Relaxed structures: P-3m1 SnSe2(0001) on Pa-3 MgSe2(100)

10 cells of SnSe2(0001) on 3 of MgSe2(100), with [1-100] along [010]; the film is strained by +0.8% and −3.0% in the plane and +1.9% along its normal. The learned potential PET-MAD placed the film on the substrate, for up to three pairs of terminations. DFT then relaxed up to 6 Å on each side of the interface, with the rest of the substrate held and the rest of the film rigid, and the same atoms of each slab alone.

The interface (36 Mg, 152 Se and 40 Sn atoms), relaxed in r2SCAN+rVV10:
228
Lattice="6.4411 0 0 0 19.3233 0 0 0 56" pbc="T T F"
Se 5.731 0.814 6.698
Se 3.928 4.031 6.694
Se 5.731 7.255 6.698
Se 3.928 10.472 6.694
Se 5.731 13.696 6.698
Se 3.928 16.913 6.694
Mg 3.337 0.027 7.625
Mg 6.322 3.251 7.625
Mg 3.337 6.468 7.625
Mg 6.322 9.692 7.625
Mg 3.337 12.909 7.625
Mg 6.322 16.133 7.625
Se 2.534 2.607 8.016
Se 0.686 5.831 8.019
Se 2.534 9.049 8.016
Se 0.686 12.272 8.019
Se 2.534 15.489 8.016
Se 0.686 18.713 8.019
Se 5.732 2.509 10.049
Se 5.732 8.95 10.049
Se 5.732 15.391 10.049
Se 3.929 5.727 10.051
Se 3.929 12.168 10.051
Se 3.929 18.609 10.051
Mg 3.185 3.2 10.642
Mg 0.034 6.424 10.645
Mg 3.185 9.642 10.642
Mg 0.034 12.865 10.645
Mg 3.185 16.083 10.642
Mg 0.034 19.306 10.645
Se 2.534 0.686 11.37
Se 0.686 3.907 11.37
Se 2.534 7.127 11.37
Se 0.686 10.348 11.37
Se 2.534 13.568 11.37
Se 0.686 16.789 11.37
Se 5.755 0.686 13.218
Se 3.907 3.907 13.218
Se 5.755 7.127 13.218
Se 3.907 10.348 13.218
Se 5.755 13.568 13.218
Se 3.907 16.789 13.218
Mg 3.22 0 13.904
Mg 0 3.22 13.904
Mg 3.22 6.441 13.904
Mg 0 9.662 13.904
Mg 3.22 12.882 13.904
Mg 0 16.103 13.904
Se 2.534 2.534 14.59
Se 0.686 5.755 14.59
Se 2.534 8.976 14.59
Se 0.686 12.196 14.59
Se 2.534 15.417 14.59
Se 0.686 18.637 14.59
Se 5.755 2.534 16.439
Se 3.907 5.755 16.439
Se 5.755 8.976 16.439
Se 3.907 12.196 16.439
Se 5.755 15.417 16.439
Se 3.907 18.637 16.439
Mg 0 0 17.125
Mg 3.22 3.22 17.125
Mg 0 6.441 17.125
Mg 3.22 9.662 17.125
Mg 0 12.882 17.125
Mg 3.22 16.103 17.125
Se 2.534 0.686 17.811
Se 0.686 3.907 17.811
Se 2.534 7.127 17.811
Se 0.686 10.348 17.811
Se 2.534 13.568 17.811
Se 0.686 16.789 17.811
Se 3.911 10.351 19.638
Se 5.748 13.582 19.615
Se 3.902 16.815 19.625
Se 5.756 0.708 19.653
Se 3.904 3.919 19.671
Se 5.749 7.13 19.664
Mg 3.253 12.876 20.346
Mg 6.405 16.106 20.34
Mg 3.248 0.006 20.372
Mg 6.41 3.218 20.399
Mg 3.248 6.432 20.4
Mg 6.406 9.65 20.378
Se 0.703 12.195 20.94
Se 2.509 15.418 20.945
Se 2.518 2.538 21.02
Se 0.695 5.755 21.015
Se 2.518 8.973 20.979
Se 0.703 18.639 20.987
Se 3.923 12.274 22.929
Se 5.712 15.483 22.899
Se 5.752 2.597 23.035
Se 5.748 9.069 23.016
Se 3.917 18.693 22.964
Se 3.894 5.839 23.055
Mg 0.119 0.019 23.448
Mg 3.102 9.738 23.409
Mg 0.111 12.97 23.351
Mg 3.081 16.161 23.378
Mg 3.099 3.242 23.493
Mg 0.105 6.489 23.471
Se 2.548 13.702 24.247
Se 2.513 7.304 24.345
Se 0.687 10.553 24.274
Se 0.629 16.839 24.31
Se 2.556 0.737 24.374
Se 0.673 4.016 24.4
Se 4.806 3.411 27.332
Se 1.638 5.346 27.34
Se 4.868 7.277 27.307
Se 4.814 11.152 27.345
Se 4.837 15.008 27.342
Se 4.849 18.886 27.33
Se 1.592 1.504 27.372
Se 1.649 9.194 27.35
Se 1.575 13.076 27.395
Se 1.674 16.972 27.373
Sn 5.896 1.488 28.947
Sn 2.68 3.431 28.95
Sn 5.907 5.354 28.905
Sn 2.689 7.28 28.922
Sn 5.908 9.198 28.908
Sn 5.902 16.954 28.91
Sn 2.689 11.131 28.961
Sn 5.901 13.082 28.974
Sn 2.694 15.021 28.962
Sn 2.688 18.886 28.953
Se 3.745 1.489 30.531
Se 0.509 3.437 30.523
Se 3.761 5.365 30.512
Se 0.524 7.275 30.509
Se 3.77 9.197 30.521
Se 0.521 11.113 30.528
Se 3.745 13.081 30.543
Se 0.527 15.043 30.531
Se 3.773 16.953 30.536
Se 0.517 18.873 30.525
Se 1.58 1.487 33.613
Se 4.801 3.42 33.613
Se 1.58 5.352 33.613
Se 4.801 7.284 33.613
Se 1.58 9.216 33.613
Se 4.801 11.149 33.613
Se 1.58 13.081 33.613
Se 4.801 15.014 33.613
Se 1.58 16.946 33.613
Se 4.801 18.878 33.613
Sn 5.874 1.489 35.206
Sn 2.654 3.422 35.206
Sn 5.874 5.354 35.206
Sn 2.654 7.286 35.206
Sn 5.874 9.219 35.206
Sn 2.654 11.151 35.206
Sn 5.874 13.083 35.206
Sn 2.654 15.016 35.206
Sn 5.874 16.948 35.206
Sn 2.654 18.88 35.206
Se 3.727 1.486 36.798
Se 0.506 3.418 36.798
Se 3.727 5.351 36.798
Se 0.506 7.283 36.798
Se 3.727 9.215 36.798
Se 0.506 11.148 36.798
Se 3.727 13.08 36.798
Se 0.506 15.012 36.798
Se 3.727 16.944 36.798
Se 0.506 18.877 36.798
Se 1.58 1.487 39.95
Se 4.801 3.42 39.95
Se 1.58 5.352 39.95
Se 4.801 7.284 39.95
Se 1.58 9.216 39.95
Se 4.801 11.149 39.95
Se 1.58 13.081 39.95
Se 4.801 15.014 39.95
Se 1.58 16.946 39.95
Se 4.801 18.878 39.95
Sn 5.874 1.489 41.543
Sn 2.654 3.422 41.543
Sn 5.874 5.354 41.543
Sn 2.654 7.286 41.543
Sn 5.874 9.219 41.543
Sn 2.654 11.151 41.543
Sn 5.874 13.083 41.543
Sn 2.654 15.016 41.543
Sn 5.874 16.948 41.543
Sn 2.654 18.88 41.543
Se 3.727 1.486 43.135
Se 0.506 3.418 43.135
Se 3.727 5.351 43.135
Se 0.506 7.283 43.135
Se 3.727 9.215 43.135
Se 0.506 11.148 43.135
Se 3.727 13.08 43.135
Se 0.506 15.012 43.135
Se 3.727 16.944 43.135
Se 0.506 18.877 43.135
Se 1.57 1.497 46.186
Se 4.79 3.43 46.186
Se 1.57 5.362 46.186
Se 4.79 7.294 46.186
Se 1.57 9.226 46.186
Se 4.79 11.159 46.186
Se 1.57 13.091 46.186
Se 4.79 15.024 46.186
Se 1.57 16.956 46.186
Se 4.79 18.888 46.186
Sn 5.861 1.499 47.774
Sn 2.64 3.431 47.774
Sn 5.861 5.364 47.774
Sn 2.64 7.296 47.774
Sn 5.861 9.228 47.774
Sn 2.64 11.16 47.774
Sn 5.861 13.093 47.774
Sn 2.64 15.025 47.774
Sn 5.861 16.957 47.774
Sn 2.64 18.89 47.774
Se 3.709 1.498 49.356
Se 0.489 3.43 49.356
Se 3.709 5.362 49.356
Se 0.489 7.295 49.356
Se 3.709 9.227 49.356
Se 0.489 11.159 49.356
Se 3.709 13.092 49.356
Se 0.489 15.024 49.356
Se 3.709 16.956 49.356
Se 0.489 18.889 49.356

The strained slab of P-3m1 SnSe2(0001) alone (80 Se and 40 Sn atoms), relaxed in r2SCAN+rVV10:
120
Lattice="6.4411 0 0 0 19.3233 0 0 0 35.84" pbc="T T F"
Se 1.6 1.485 6.938
Se 4.821 3.416 6.939
Se 1.6 5.348 6.939
Se 4.819 7.281 6.938
Se 1.599 9.212 6.938
Se 4.82 11.145 6.94
Se 1.598 13.079 6.939
Se 4.821 15.012 6.938
Se 1.602 16.942 6.939
Se 4.821 18.874 6.938
Sn 5.892 1.481 8.52
Sn 2.671 3.415 8.519
Sn 5.89 5.348 8.52
Sn 2.671 7.279 8.52
Sn 5.892 9.21 8.52
Sn 2.669 11.144 8.519
Sn 5.89 13.077 8.52
Sn 2.671 15.008 8.519
Sn 5.894 16.942 8.52
Sn 2.671 18.874 8.519
Se 3.74 1.483 10.108
Se 0.52 3.415 10.107
Se 3.739 5.347 10.109
Se 0.521 7.278 10.109
Se 3.74 9.212 10.107
Se 0.519 11.144 10.107
Se 3.738 13.076 10.109
Se 0.52 15.008 10.108
Se 3.741 16.941 10.105
Se 0.522 18.875 10.109
Se 1.567 1.484 13.159
Se 4.787 3.416 13.159
Se 1.567 5.349 13.159
Se 4.787 7.281 13.159
Se 1.567 9.213 13.159
Se 4.787 11.146 13.159
Se 1.567 13.078 13.159
Se 4.787 15.01 13.159
Se 1.567 16.943 13.159
Se 4.787 18.875 13.159
Sn 5.861 1.486 14.752
Sn 2.64 3.418 14.752
Sn 5.861 5.351 14.752
Sn 2.64 7.283 14.752
Sn 5.861 9.215 14.752
Sn 2.64 11.148 14.752
Sn 5.861 13.08 14.752
Sn 2.64 15.012 14.752
Sn 5.861 16.945 14.752
Sn 2.64 18.877 14.752
Se 3.713 1.483 16.344
Se 0.492 3.415 16.344
Se 3.713 5.347 16.344
Se 0.492 7.28 16.344
Se 3.713 9.212 16.344
Se 0.492 11.144 16.344
Se 3.713 13.077 16.344
Se 0.492 15.009 16.344
Se 3.713 16.941 16.344
Se 0.492 18.874 16.344
Se 1.567 1.484 19.496
Se 4.787 3.416 19.496
Se 1.567 5.349 19.496
Se 4.787 7.281 19.496
Se 1.567 9.213 19.496
Se 4.787 11.146 19.496
Se 1.567 13.078 19.496
Se 4.787 15.01 19.496
Se 1.567 16.943 19.496
Se 4.787 18.875 19.496
Sn 5.861 1.486 21.09
Sn 2.64 3.418 21.09
Sn 5.861 5.351 21.09
Sn 2.64 7.283 21.09
Sn 5.861 9.215 21.09
Sn 2.64 11.148 21.09
Sn 5.861 13.08 21.09
Sn 2.64 15.012 21.09
Sn 5.861 16.945 21.09
Sn 2.64 18.877 21.09
Se 3.713 1.483 22.681
Se 0.492 3.415 22.681
Se 3.713 5.347 22.681
Se 0.492 7.28 22.681
Se 3.713 9.212 22.681
Se 0.492 11.144 22.681
Se 3.713 13.077 22.681
Se 0.492 15.009 22.681
Se 3.713 16.941 22.681
Se 0.492 18.874 22.681
Se 1.556 1.494 25.732
Se 4.777 3.426 25.732
Se 1.556 5.359 25.732
Se 4.777 7.291 25.732
Se 1.556 9.223 25.732
Se 4.777 11.156 25.732
Se 1.556 13.088 25.732
Se 4.777 15.02 25.732
Se 1.556 16.953 25.732
Se 4.777 18.885 25.732
Sn 5.848 1.496 27.32
Sn 2.627 3.428 27.32
Sn 5.848 5.36 27.32
Sn 2.627 7.293 27.32
Sn 5.848 9.225 27.32
Sn 2.627 11.157 27.32
Sn 5.848 13.09 27.32
Sn 2.627 15.022 27.32
Sn 5.848 16.954 27.32
Sn 2.627 18.887 27.32
Se 3.696 1.494 28.902
Se 0.475 3.427 28.902
Se 3.696 5.359 28.902
Se 0.475 7.292 28.902
Se 3.696 9.224 28.902
Se 0.475 11.156 28.902
Se 3.696 13.088 28.902
Se 0.475 15.021 28.902
Se 3.696 16.953 28.902
Se 0.475 18.885 28.902
